Relaxed surfaces of PtCu (R-3m)

Miller indices refer to the conventional cell with roughly a = 2.7 Å, c = 12.7 Å. A slab's termination, or an adsorbate's site, needn't be the most stable one. Unless it was free, the lattice is the bulk crystal's, which may come from another functional.

A (01-12) slab with H added as an adsorbate (Cu16HPt16), relaxed in RPBE with the first 16 atoms held:
33
Lattice="5.5168 4.634 0 -5.5168 4.634 0 0 0 20.95" pbc="T T F"
Cu 0 1.477 5.866
Pt -4.138 3.822 5.885
Pt -1.379 3.822 5.885
Pt 1.379 3.822 5.885
Pt 4.138 3.822 5.885
Cu -2.758 6.111 5.866
Cu 0 6.111 5.866
Cu 2.758 6.111 5.866
Pt -2.758 2.984 8.113
Pt 0 2.984 8.113
Pt 2.758 2.984 8.113
Cu -4.138 5.309 8.101
Cu -1.379 5.309 8.101
Cu 1.379 5.309 8.101
Cu 4.138 5.309 8.101
Pt 0 7.618 8.113
Pt -1.361 2.166 10.345
Pt 1.379 2.169 10.34
Cu -2.755 4.476 10.349
Cu 0 4.483 10.344
Cu 2.759 4.483 10.344
Pt -1.398 6.8 10.345
Pt 1.379 6.812 10.336
Cu -0.003 9.11 10.349
Pt -0.031 1.315 12.597
Cu -4.138 3.646 12.608
Cu -1.366 3.663 12.582
Cu 1.379 3.675 12.577
Cu 4.125 3.663 12.582
Pt -2.727 5.949 12.597
Pt 0.008 5.957 12.554
Pt 2.75 5.957 12.554
H -4.138 5.47 13.589

A (01-12) slab with H added as an adsorbate (Cu16HPt16), relaxed in RPBE with the first 16 atoms held:
33
Lattice="5.5168 4.634 0 -5.5168 4.634 0 0 0 20.95" pbc="T T F"
Cu 0 1.477 5.866
Pt -4.138 3.822 5.885
Pt -1.379 3.822 5.885
Pt 1.379 3.822 5.885
Pt 4.138 3.822 5.885
Cu -2.758 6.111 5.866
Cu 0 6.111 5.866
Cu 2.758 6.111 5.866
Pt -2.758 2.984 8.113
Pt 0 2.984 8.113
Pt 2.758 2.984 8.113
Cu -4.138 5.309 8.101
Cu -1.379 5.309 8.101
Cu 1.379 5.309 8.101
Cu 4.138 5.309 8.101
Pt 0 7.618 8.113
Pt -1.375 2.171 10.335
Pt 1.395 2.158 10.346
Cu -2.758 4.479 10.347
Pt -1.395 6.792 10.346
Pt 1.375 6.805 10.335
Cu 0.004 4.473 10.351
Cu 2.758 4.477 10.352
Cu -0.004 9.107 10.351
Pt -0.012 1.344 12.549
Pt 0.012 5.978 12.549
Cu -4.142 3.678 12.59
Cu -1.375 3.678 12.59
Cu 1.378 3.678 12.582
Cu 4.139 3.678 12.582
Pt -2.758 5.952 12.638
Pt 2.758 5.96 12.561
H -2.758 5.586 14.17
